Relaxed structures: I4/mcm Cr5B3(001) on Fm-3m Au(100)

4 cells of Cr5B3(001) on 13 of Au(100), with [010] along [015]; the film is strained by −3.0% and −3.0% in the plane and +2.2% along its normal. The learned potential PET-MAD placed the film on the substrate, for up to three pairs of terminations. DFT then relaxed up to 6 Å on each side of the interface, with the rest of the substrate held and the rest of the film rigid, and the same atoms of each slab alone.

The interface (78 Au, 72 B and 120 Cr atoms), relaxed in r2SCAN+rVV10:
270
Lattice="-8.722 -5.8147 0 5.8147 -8.722 0 0 0 40.32" pbc="T T F"
Au -1.451 -13.089 7.059
Au -4.358 -10.182 7.059
Au -1.451 -10.182 7.059
Au 1.456 -10.182 7.059
Au -7.266 -7.274 7.059
Au -4.358 -7.274 7.059
Au -1.451 -7.274 7.059
Au 1.456 -7.274 7.059
Au 4.364 -7.274 7.059
Au -4.358 -4.367 7.059
Au -1.451 -4.367 7.059
Au 1.456 -4.367 7.059
Au -1.451 -1.46 7.059
Au -2.906 -11.637 9.096
Au 0.001 -11.637 9.096
Au -5.814 -8.729 9.096
Au -2.906 -8.729 9.096
Au 0.001 -8.729 9.096
Au 2.908 -8.729 9.096
Au -5.814 -5.822 9.096
Au -2.906 -5.822 9.096
Au 0.001 -5.822 9.096
Au 2.908 -5.822 9.096
Au -2.906 -2.915 9.096
Au 0.001 -2.915 9.096
Au 0.001 -0.007 9.096
Au -1.447 -13.08 11.164
Au -4.354 -10.173 11.164
Au -1.447 -10.173 11.164
Au 1.46 -10.173 11.164
Au -7.262 -7.265 11.164
Au -4.354 -7.265 11.164
Au -1.447 -7.265 11.164
Au 1.46 -7.265 11.164
Au 4.368 -7.265 11.164
Au -4.354 -4.358 11.164
Au -1.447 -4.358 11.164
Au 1.46 -4.358 11.164
Au -1.447 -1.451 11.164
Au -2.909 -5.795 13.126
Au -2.921 -11.657 13.213
Au 0.024 -11.681 13.233
Au -0.029 -8.709 13.223
Au 2.93 -8.708 13.184
Au -8.707 -5.835 13.242
Au -5.835 -5.78 13.221
Au 0.001 -5.806 13.217
Au 2.944 -5.778 13.217
Au -2.956 -2.877 13.172
Au 0.043 -2.895 13.227
Au -5.764 -8.7 13.282
Au -2.899 -8.715 13.275
Au -1.668 -4.317 15.107
Au -1.413 -10.287 15.187
Au 1.442 -10.17 15.234
Au 1.508 -7.277 15.169
Au -4.283 -7.005 15.164
Au 1.432 -4.361 15.238
Au -1.451 -1.52 15.233
Au -1.474 -13.117 15.314
Au -4.289 -10.17 15.35
Au 4.369 -7.342 15.324
Au -7.166 -7.279 15.367
Au -1.392 -7.18 15.363
Au -4.438 -4.206 15.79
Au 2.837 -8.92 17.331
Au 2.891 -5.773 17.278
Au -2.959 -11.814 17.421
Au -0.439 -4.901 17.381
Au -0.124 -0.38 17.384
Au -1.83 -8.941 17.471
Au -4.546 -8.374 17.461
Au 0.15 -10.967 17.614
Au -3.004 -6.015 17.608
Au -6.155 -5.462 17.636
Au -2.403 -2.909 17.607
Au 0.541 -7.382 17.718
Au 1.498 -3.044 17.713
Cr -2.42 -13.383 19.533
Cr 1.569 -5.263 19.525
Cr -4.604 -11.565 19.603
Cr -1.909 -10.792 19.569
Cr 1.913 -10.447 19.559
Cr -0.301 -8.894 19.626
Cr -2.903 -8.101 19.634
Cr 2.316 -7.855 19.644
Cr -7.497 -7.058 19.581
Cr -4.809 -6.492 19.592
Cr -1.072 -6.122 19.632
Cr -3.21 -4.352 19.646
Cr -0.528 -3.525 19.615
Cr -1.445 -0.965 19.561
Cr -5.486 -8.998 19.72
Cr -5.661 -3.858 19.678
Cr 4.277 -7.692 20.911
B -1.395 -12.25 21.02
B -3.078 -11.914 20.973
Cr -3.732 -9.911 20.996
B -1.744 -9.303 21.033
B 2.948 -9.32 21.035
B 1.259 -9.014 21.025
B -1.357 -7.632 21.017
B -6.022 -7.526 21.045
Cr 0.64 -7.002 21.004
B 2.65 -6.369 21.021
B 0.044 -4.984 20.998
B -1.654 -4.64 21.011
Cr 1.363 -3.342 21.045
B -0.237 -1.992 20.985
B 0.055 -0.3 21
Cr -0.066 -10.638 21.116
B -4.34 -7.901 21.1
Cr -2.978 -6.273 21.116
Cr -6.614 -5.527 21.099
B -4.601 -4.953 21.075
B 2.977 -4.698 21.052
B -4.255 -3.226 21.056
Cr -2.251 -2.626 21.05
Cr -2.523 -13.31 22.517
Cr -4.645 -11.613 22.52
Cr -2.023 -10.849 22.526
Cr 1.868 -10.397 22.541
Cr -0.292 -8.691 22.526
Cr 2.36 -7.925 22.531
Cr -7.577 -7.232 22.522
Cr -1.045 -6.047 22.524
Cr 1.567 -5.293 22.517
Cr -3.197 -4.325 22.546
Cr -0.561 -3.567 22.515
Cr -1.314 -0.908 22.523
Cr -5.422 -8.961 22.556
Cr -2.764 -8.212 22.552
Cr -4.925 -6.487 22.563
Cr -5.663 -3.838 22.555
B -0.082 -10.621 23.555
B -3.718 -9.906 23.566
B 4.281 -7.715 23.572
B 0.648 -6.995 23.559
B -2.977 -6.264 23.559
B -6.634 -5.534 23.559
B 1.365 -3.352 23.553
B -2.248 -2.623 23.558
Cr -1.018 -12.326 24.601
Cr -3.502 -11.829 24.601
Cr -5.646 -10.108 24.601
Cr -1.782 -9.686 24.601
Cr 3.343 -9.419 24.601
Cr 0.859 -8.922 24.601
Cr -3.925 -7.965 24.601
Cr -6.41 -7.468 24.601
Cr -1.285 -7.201 24.601
Cr 2.579 -6.779 24.601
Cr -8.553 -5.747 24.601
Cr -4.689 -5.325 24.601
Cr 0.436 -5.058 24.601
Cr -2.049 -4.561 24.601
Cr -4.192 -2.84 24.601
Cr -0.328 -2.418 24.601
B -2.433 -12.939 26.079
B -2.087 -11.217 26.078
Cr -0.079 -10.623 26.079
B 1.928 -10.032 26.079
Cr -3.714 -9.897 26.078
B -5.34 -8.578 26.079
B -0.672 -8.616 26.079
B -2.393 -8.27 26.077
B 2.275 -8.309 26.078
Cr 4.282 -7.716 26.079
Cr 0.647 -6.989 26.078
B -4.994 -6.856 26.078
Cr -2.986 -6.262 26.079
B -0.979 -5.671 26.079
B 3.689 -5.709 26.079
Cr -6.621 -5.536 26.078
B 1.968 -5.362 26.077
B -3.579 -4.255 26.079
B -5.301 -3.909 26.077
B -0.633 -3.948 26.078
Cr 1.375 -3.355 26.079
Cr -2.26 -2.628 26.078
B 0.782 -1.348 26.079
B -0.94 -1.001 26.077
Cr -1.018 -12.326 27.556
Cr -3.5 -11.829 27.556
Cr -5.646 -10.11 27.556
Cr -1.783 -9.684 27.556
Cr 3.343 -9.419 27.556
Cr 0.862 -8.921 27.556
Cr -3.925 -7.965 27.556
Cr -6.407 -7.468 27.556
Cr -1.285 -7.203 27.556
Cr 2.578 -6.777 27.556
Cr -8.553 -5.749 27.556
Cr -4.69 -5.323 27.556
Cr 0.436 -5.058 27.556
Cr -2.046 -4.561 27.556
Cr -4.192 -2.842 27.556
Cr -0.329 -2.416 27.556
B -0.08 -10.623 28.591
B -3.714 -9.897 28.592
B 4.281 -7.716 28.591
B 0.647 -6.989 28.592
B -2.987 -6.262 28.591
B -6.621 -5.536 28.592
B 1.373 -3.355 28.591
B -2.26 -2.628 28.592
Cr -2.509 -13.319 29.619
Cr -4.653 -11.599 29.618
Cr -2.012 -10.835 29.618
Cr 1.852 -10.412 29.619
Cr -5.416 -8.958 29.619
Cr -0.292 -8.691 29.618
Cr -2.776 -8.194 29.619
Cr 2.349 -7.928 29.618
Cr -7.561 -7.238 29.618
Cr -4.919 -6.474 29.618
Cr -1.055 -6.051 29.619
Cr 1.585 -5.287 29.619
Cr -3.199 -4.33 29.618
Cr -5.683 -3.833 29.619
Cr -0.558 -3.566 29.618
Cr -1.322 -0.926 29.619
Cr -0.08 -10.622 31.026
Cr -3.715 -9.896 31.026
Cr 4.281 -7.715 31.026
Cr 0.646 -6.988 31.026
Cr -2.987 -6.261 31.026
Cr -6.622 -5.535 31.026
Cr 1.374 -3.354 31.026
Cr -2.261 -2.627 31.026
B -1.41 -12.247 31.134
B -3.111 -11.906 31.133
B -1.704 -9.294 31.133
B 2.951 -9.339 31.134
B 1.25 -8.999 31.133
B -4.317 -7.886 31.134
B -1.364 -7.592 31.134
B -6.019 -7.545 31.133
B 2.657 -6.387 31.133
B 0.044 -4.978 31.134
B -4.612 -4.933 31.133
B 2.997 -4.684 31.134
B -1.658 -4.638 31.133
B -4.271 -3.23 31.134
B -0.251 -2.026 31.133
B 0.09 -0.323 31.134
Cr -2.517 -13.36 32.598
Cr -4.613 -11.606 32.597
Cr -2.004 -10.793 32.598
Cr 1.844 -10.453 32.598
Cr -5.424 -8.999 32.598
Cr -0.252 -8.699 32.597
Cr -2.817 -8.186 32.596
Cr 2.357 -7.886 32.598
Cr -7.521 -7.245 32.597
Cr -4.911 -6.432 32.598
Cr -1.063 -6.091 32.598
Cr 1.544 -5.278 32.596
Cr -3.159 -4.338 32.597
Cr -5.725 -3.825 32.596
Cr -0.55 -3.525 32.598
Cr -1.364 -0.917 32.596
B -0.079 -10.624 33.234
B -3.713 -9.896 33.234
B 4.282 -7.717 33.234
B 0.648 -6.988 33.234
B -2.987 -6.263 33.234
B -6.621 -5.535 33.234
B 1.374 -3.356 33.234
B -2.26 -2.627 33.234

The strained slab of I4/mcm Cr5B3(001) alone (72 B and 120 Cr atoms), relaxed in r2SCAN+rVV10:
192
Lattice="-8.722 -5.8147 0 5.8147 -8.722 0 0 0 26.88" pbc="T T F"
Cr -2.519 -13.341 6.656
Cr -4.628 -11.598 6.656
Cr -2.011 -10.8 6.656
Cr 1.842 -10.433 6.656
Cr -5.426 -8.98 6.656
Cr -0.267 -8.69 6.656
Cr -2.808 -8.182 6.656
Cr 2.35 -7.893 6.655
Cr -7.536 -7.237 6.656
Cr -4.918 -6.439 6.656
Cr -1.065 -6.072 6.656
Cr 1.553 -5.275 6.655
Cr -3.175 -4.329 6.656
Cr -5.715 -3.821 6.656
Cr -0.557 -3.531 6.655
Cr -1.354 -0.913 6.655
B -1.419 -12.239 8.046
B -3.11 -11.901 8.046
Cr -0.084 -10.617 7.963
Cr -3.718 -9.89 7.962
B -1.707 -9.281 8.046
B 2.942 -9.332 8.046
B 1.251 -8.994 8.046
B -4.327 -7.878 8.046
Cr 4.277 -7.709 7.963
B -1.369 -7.591 8.046
B -6.017 -7.54 8.046
Cr 0.643 -6.982 7.962
B 2.654 -6.374 8.046
Cr -2.991 -6.255 7.963
Cr -6.626 -5.529 7.962
B 0.034 -4.971 8.046
B -4.614 -4.92 8.046
B 2.992 -4.684 8.046
B -1.656 -4.633 8.046
Cr 1.37 -3.348 7.963
B -4.276 -3.23 8.046
Cr -2.265 -2.621 7.962
B -0.253 -2.013 8.046
B 0.085 -0.323 8.046
Cr -2.515 -13.32 9.535
Cr -4.649 -11.594 9.536
Cr -2.015 -10.82 9.536
Cr 1.846 -10.413 9.535
Cr -5.422 -8.96 9.535
Cr -0.287 -8.686 9.536
Cr -2.788 -8.186 9.535
Cr 2.346 -7.913 9.536
Cr -7.556 -7.232 9.536
Cr -4.922 -6.459 9.536
Cr -1.061 -6.052 9.535
Cr 1.573 -5.279 9.535
Cr -3.195 -4.325 9.536
Cr -5.696 -3.825 9.535
Cr -0.561 -3.551 9.535
Cr -1.335 -0.918 9.535
B -0.084 -10.617 10.557
B -3.718 -9.89 10.557
B 4.277 -7.709 10.557
B 0.643 -6.982 10.557
B -2.991 -6.255 10.557
B -6.626 -5.529 10.557
B 1.369 -3.348 10.557
B -2.265 -2.621 10.557
Cr -1.022 -12.319 11.601
Cr -3.507 -11.822 11.602
Cr -5.65 -10.101 11.601
Cr -1.786 -9.679 11.602
Cr 3.339 -9.412 11.601
Cr 0.854 -8.914 11.602
Cr -3.93 -7.958 11.601
Cr -6.414 -7.46 11.602
Cr -1.289 -7.193 11.601
Cr 2.575 -6.771 11.602
Cr -8.558 -5.74 11.601
Cr -4.694 -5.318 11.602
Cr 0.431 -5.051 11.601
Cr -2.053 -4.553 11.602
Cr -4.197 -2.832 11.601
Cr -0.333 -2.41 11.602
B -2.437 -12.932 13.079
B -2.091 -11.209 13.078
Cr -0.083 -10.615 13.079
B 1.924 -10.024 13.079
Cr -3.718 -9.889 13.079
B -5.345 -8.571 13.079
B -0.676 -8.609 13.079
B -2.398 -8.262 13.078
B 2.27 -8.302 13.078
Cr 4.278 -7.708 13.079
Cr 0.643 -6.982 13.079
B -4.998 -6.848 13.078
Cr -2.991 -6.255 13.079
B -0.984 -5.663 13.079
B 3.685 -5.702 13.079
Cr -6.626 -5.528 13.079
B 1.963 -5.355 13.078
B -3.583 -4.248 13.079
B -5.305 -3.901 13.078
B -0.637 -3.941 13.078
Cr 1.37 -3.347 13.079
Cr -2.265 -2.621 13.079
B 0.778 -1.34 13.079
B -0.944 -0.994 13.078
Cr -1.022 -12.319 14.556
Cr -3.504 -11.821 14.557
Cr -5.651 -10.103 14.556
Cr -1.787 -9.677 14.556
Cr 3.339 -9.411 14.556
Cr 0.857 -8.914 14.557
Cr -3.93 -7.957 14.556
Cr -6.411 -7.46 14.557
Cr -1.289 -7.196 14.556
Cr 2.574 -6.769 14.556
Cr -8.558 -5.742 14.556
Cr -4.695 -5.316 14.556
Cr 0.432 -5.05 14.556
Cr -2.05 -4.553 14.557
Cr -4.197 -2.834 14.556
Cr -0.334 -2.408 14.556
B -0.085 -10.616 15.591
B -3.719 -9.889 15.593
B 4.276 -7.708 15.591
B 0.642 -6.982 15.593
B -2.992 -6.255 15.591
B -6.626 -5.528 15.593
B 1.369 -3.347 15.591
B -2.265 -2.621 15.593
Cr -2.513 -13.311 16.62
Cr -4.658 -11.591 16.619
Cr -2.017 -10.827 16.619
Cr 1.848 -10.404 16.62
Cr -5.421 -8.95 16.62
Cr -0.297 -8.684 16.619
Cr -2.781 -8.187 16.619
Cr 2.345 -7.92 16.619
Cr -7.565 -7.23 16.619
Cr -4.924 -6.466 16.619
Cr -1.06 -6.043 16.62
Cr 1.58 -5.28 16.619
Cr -3.204 -4.323 16.619
Cr -5.688 -3.826 16.619
Cr -0.563 -3.559 16.619
Cr -1.327 -0.919 16.619
Cr -0.085 -10.615 18.027
Cr -3.719 -9.888 18.027
Cr 4.277 -7.707 18.027
Cr 0.642 -6.981 18.027
Cr -2.992 -6.254 18.027
Cr -6.627 -5.527 18.027
Cr 1.369 -3.346 18.027
Cr -2.265 -2.62 18.027
B -1.414 -12.239 18.134
B -3.116 -11.899 18.134
B -1.709 -9.287 18.134
B 2.947 -9.332 18.134
B 1.245 -8.992 18.134
B -4.322 -7.878 18.134
B -1.368 -7.584 18.134
B -6.023 -7.538 18.134
B 2.652 -6.38 18.134
B 0.039 -4.971 18.134
B -4.616 -4.926 18.134
B 2.993 -4.677 18.134
B -1.662 -4.63 18.134
B -4.276 -3.223 18.134
B -0.255 -2.018 18.134
B 0.085 -0.316 18.134
Cr -2.521 -13.352 19.598
Cr 0.085 -12.539 19.597
Cr -4.618 -11.599 19.598
Cr -2.008 -10.786 19.598
Cr 1.84 -10.445 19.598
Cr 4.447 -9.632 19.597
Cr -5.429 -8.991 19.598
Cr -0.257 -8.692 19.598
Cr -2.822 -8.178 19.597
Cr 2.353 -7.878 19.598
Cr -7.525 -7.238 19.598
Cr -4.916 -6.425 19.598
Cr -1.068 -6.084 19.598
Cr 1.539 -5.271 19.597
Cr -3.164 -4.331 19.598
Cr -0.555 -3.517 19.598
B -0.084 -10.616 20.234
B -3.718 -9.888 20.234
B 4.277 -7.709 20.234
B 0.643 -6.981 20.234
B -2.991 -6.255 20.234
B -6.625 -5.527 20.234
B 1.37 -3.348 20.234
B -2.264 -2.62 20.234

The interface (78 Au, 72 B and 120 Cr atoms), relaxed in r2SCAN+rVV10:
270
Lattice="-8.722 -5.8147 0 5.8147 -8.722 0 0 0 40.32" pbc="T T F"
Au -1.451 -13.089 6.981
Au -4.358 -10.182 6.981
Au -1.451 -10.182 6.981
Au 1.456 -10.182 6.981
Au -7.266 -7.274 6.981
Au -4.358 -7.274 6.981
Au -1.451 -7.274 6.981
Au 1.456 -7.274 6.981
Au 4.364 -7.274 6.981
Au -4.358 -4.367 6.981
Au -1.451 -4.367 6.981
Au 1.456 -4.367 6.981
Au -1.451 -1.46 6.981
Au -2.906 -11.637 9.018
Au 0.001 -11.637 9.018
Au -5.814 -8.729 9.018
Au -2.906 -8.729 9.018
Au 0.001 -8.729 9.018
Au 2.908 -8.729 9.018
Au -5.814 -5.822 9.018
Au -2.906 -5.822 9.018
Au 0.001 -5.822 9.018
Au 2.908 -5.822 9.018
Au -2.906 -2.915 9.018
Au 0.001 -2.915 9.018
Au 0.001 -0.007 9.018
Au -1.447 -13.08 11.086
Au -4.354 -10.173 11.086
Au -1.447 -10.173 11.086
Au 1.46 -10.173 11.086
Au -7.262 -7.265 11.086
Au -4.354 -7.265 11.086
Au -1.447 -7.265 11.086
Au 1.46 -7.265 11.086
Au 4.368 -7.265 11.086
Au -4.354 -4.358 11.086
Au -1.447 -4.358 11.086
Au 1.46 -4.358 11.086
Au -1.447 -1.451 11.086
Au -2.92 -14.478 13.121
Au -0.016 -11.606 13.144
Au -5.831 -8.741 13.129
Au -2.915 -5.851 13.057
Au 0.068 -5.903 13.143
Au -5.829 -5.785 13.115
Au -2.919 -2.901 13.065
Au 0.043 -2.916 13.12
Au -2.956 -11.573 13.177
Au -2.87 -8.756 13.162
Au 0.017 -8.731 13.202
Au 2.925 -8.62 13.164
Au 2.907 -5.792 13.25
Au -1.499 -4.467 14.935
Au -4.346 -7.242 15.013
Au -1.49 -13.042 15.114
Au 1.59 -10.22 15.099
Au -1.402 -1.429 15.058
Au -7.304 -7.197 15.217
Au -1.444 -10.159 15.291
Au -4.492 -10.028 15.34
Au -1.459 -7.327 15.32
Au 1.337 -4.424 15.272
Au -4.364 -4.316 15.267
Au 1.454 -7.356 15.409
Au 4.403 -7.092 15.367
Au -0.609 -3.117 17.08
Au -5.486 -6.111 17.215
Au -2.544 -5.306 17.31
Au -0.259 -12.069 17.395
Au 0.427 -9.299 17.351
Au 3.745 -8.889 17.361
Au -6.373 -8.706 17.407
Au -3.265 -8.212 17.391
Au 2.704 -5.722 17.417
Au -3.071 -11.061 17.46
Au -2.293 -14.058 17.601
Au -0.145 -6.64 17.73
Au -3.348 -2.603 17.654
B -1.095 -10.306 18.794
B 3.231 -7.388 18.847
B -4.015 -5.93 18.834
B 0.441 -3.063 18.874
Cr 2.308 -9.164 19.638
Cr -4.89 -7.679 19.611
Cr -7.456 -7.132 19.637
Cr -2.278 -6.876 19.631
Cr -0.566 -4.776 19.628
Cr -1.368 -2.159 19.593
Cr -1.988 -12.078 19.672
Cr -4.582 -11.506 19.7
Cr 0.651 -11.17 19.709
Cr -2.818 -9.454 19.669
Cr -0.219 -8.564 19.738
Cr 4.942 -8.32 19.719
Cr 1.554 -6.512 19.719
Cr -5.775 -5.034 19.661
Cr -3.12 -4.241 19.72
Cr 2.088 -4.013 19.708
Cr -4.019 -5.956 21.047
B -3.454 -12.629 21.094
B -0.497 -12.319 21.104
B -3.105 -10.942 21.1
Cr -1.104 -10.314 21.059
B 0.896 -9.701 21.13
Cr -4.74 -9.604 21.143
B 3.852 -9.445 21.08
B -6.355 -8.264 21.068
B -1.73 -8.309 21.103
B -3.416 -7.97 21.072
B 1.245 -8.018 21.114
Cr 3.254 -7.427 21.101
B -6.018 -6.573 21.068
B -1.998 -5.354 21.081
B 2.648 -5.418 21.149
B 0.939 -5.068 21.102
B -4.628 -3.946 21.093
B -1.656 -3.65 21.078
Cr 0.353 -3.056 21.05
B -0.259 -1.056 21.067
Cr -0.393 -6.683 21.209
Cr -7.642 -5.241 21.178
Cr -3.284 -2.32 21.196
Cr -2.049 -12.021 22.603
Cr -4.513 -11.533 22.607
Cr 0.586 -11.268 22.611
Cr -2.813 -9.377 22.598
Cr 2.309 -9.111 22.609
Cr -0.173 -8.627 22.613
Cr 4.951 -8.37 22.595
Cr -4.961 -7.66 22.592
Cr -7.426 -7.179 22.583
Cr -2.333 -6.901 22.591
Cr 1.55 -6.471 22.616
Cr -5.711 -5.022 22.591
Cr -0.601 -4.739 22.595
Cr -3.064 -4.267 22.595
Cr 2.044 -3.993 22.6
Cr -1.345 -2.107 22.598
B -1.114 -10.323 23.639
B -4.742 -9.594 23.633
B 3.26 -7.416 23.636
B -0.389 -6.684 23.628
B -4.019 -5.961 23.637
B -7.649 -5.241 23.623
B 0.348 -3.053 23.641
B -3.286 -2.332 23.628
Cr -3.537 -13.019 24.668
Cr -0.898 -12.255 24.668
Cr -3.041 -10.534 24.668
Cr 0.824 -10.112 24.668
Cr 3.463 -9.348 24.668
Cr -6.445 -8.658 24.668
Cr -1.319 -8.391 24.668
Cr -3.805 -7.894 24.668
Cr 1.32 -7.627 24.668
Cr -5.948 -6.173 24.668
Cr -2.083 -5.751 24.668
Cr 3.042 -5.484 24.668
Cr 0.556 -4.987 24.668
Cr -4.227 -4.03 24.668
Cr -1.587 -3.266 24.668
Cr 0.134 -1.123 24.668
B -2.427 -11.948 26.145
B -4.151 -11.605 26.146
B 0.517 -11.642 26.146
Cr -1.107 -10.323 26.146
Cr -4.742 -9.597 26.146
B -2.732 -9.004 26.145
B 1.934 -9.04 26.145
B 0.21 -8.697 26.146
B 4.878 -8.735 26.146
B -5.335 -7.587 26.145
Cr 3.254 -7.415 26.146
B -2.39 -7.281 26.146
B -7.058 -7.244 26.146
Cr -0.381 -6.689 26.146
B 1.629 -6.096 26.145
Cr -4.014 -5.962 26.146
Cr -7.65 -5.236 26.146
B -0.974 -4.679 26.145
B -5.64 -4.643 26.145
B 1.971 -4.373 26.146
B -2.697 -4.337 26.146
Cr 0.347 -3.054 26.146
Cr -3.289 -2.328 26.146
B -1.279 -1.735 26.145
Cr -3.536 -13.017 27.624
Cr -0.896 -12.257 27.623
Cr -3.04 -10.534 27.623
Cr 0.825 -10.109 27.624
Cr 3.465 -9.35 27.623
Cr -6.443 -8.656 27.624
Cr -1.321 -8.39 27.623
Cr -3.803 -7.896 27.623
Cr 1.321 -7.627 27.623
Cr -5.948 -6.173 27.623
Cr -2.082 -5.748 27.624
Cr 3.039 -5.483 27.623
Cr 0.558 -4.989 27.623
Cr -4.229 -4.029 27.623
Cr -1.587 -3.266 27.623
Cr 0.132 -1.122 27.623
B -4.742 -9.596 28.638
B -0.381 -6.689 28.638
B -7.649 -5.235 28.638
B -3.288 -2.328 28.638
B -1.108 -10.323 28.663
B 3.253 -7.415 28.663
B -4.016 -5.962 28.663
B 0.345 -3.054 28.663
Cr -2.043 -12.033 29.682
Cr -4.534 -11.52 29.683
Cr 0.602 -11.258 29.681
Cr -2.818 -9.389 29.684
Cr 2.318 -9.125 29.682
Cr -0.173 -8.613 29.683
Cr 4.963 -8.351 29.681
Cr -4.95 -7.672 29.682
Cr -7.442 -7.159 29.683
Cr -2.306 -6.897 29.681
Cr 1.543 -6.481 29.684
Cr -5.726 -5.027 29.684
Cr -0.589 -4.764 29.682
Cr -3.081 -4.252 29.683
Cr 2.055 -3.99 29.681
Cr -1.365 -2.12 29.684
Cr -1.108 -10.323 31.139
Cr 3.253 -7.415 31.139
Cr -4.015 -5.962 31.139
Cr 0.346 -3.054 31.139
B -3.461 -12.627 31.175
B -0.505 -12.331 31.176
B -3.116 -10.928 31.176
B 0.9 -9.72 31.175
Cr -4.741 -9.596 31.21
B 3.856 -9.423 31.176
B -6.368 -8.266 31.175
B -1.712 -8.313 31.174
B -3.412 -7.969 31.176
B 1.245 -8.02 31.176
Cr -0.38 -6.688 31.21
B -6.024 -6.567 31.176
B -2.007 -5.359 31.175
B 2.649 -5.406 31.174
Cr -7.648 -5.235 31.21
B 0.949 -5.062 31.176
B -4.619 -3.952 31.174
B -1.663 -3.659 31.176
Cr -3.287 -2.327 31.21
B -0.258 -1.045 31.174
Cr -2.022 -12.018 32.598
Cr -4.56 -11.537 32.596
Cr 0.584 -11.235 32.599
Cr -2.801 -9.412 32.597
Cr 2.339 -9.111 32.598
Cr -0.199 -8.63 32.596
Cr 4.945 -8.328 32.599
Cr -4.929 -7.657 32.598
Cr -7.467 -7.176 32.596
Cr -2.323 -6.874 32.599
Cr 1.56 -6.505 32.597
Cr -5.708 -5.051 32.597
Cr -0.568 -4.75 32.598
Cr -3.106 -4.269 32.596
Cr 2.038 -3.967 32.599
Cr -1.347 -2.144 32.597
B -1.11 -10.325 33.33
B 3.251 -7.417 33.33
B -4.017 -5.964 33.33
B 0.344 -3.056 33.33
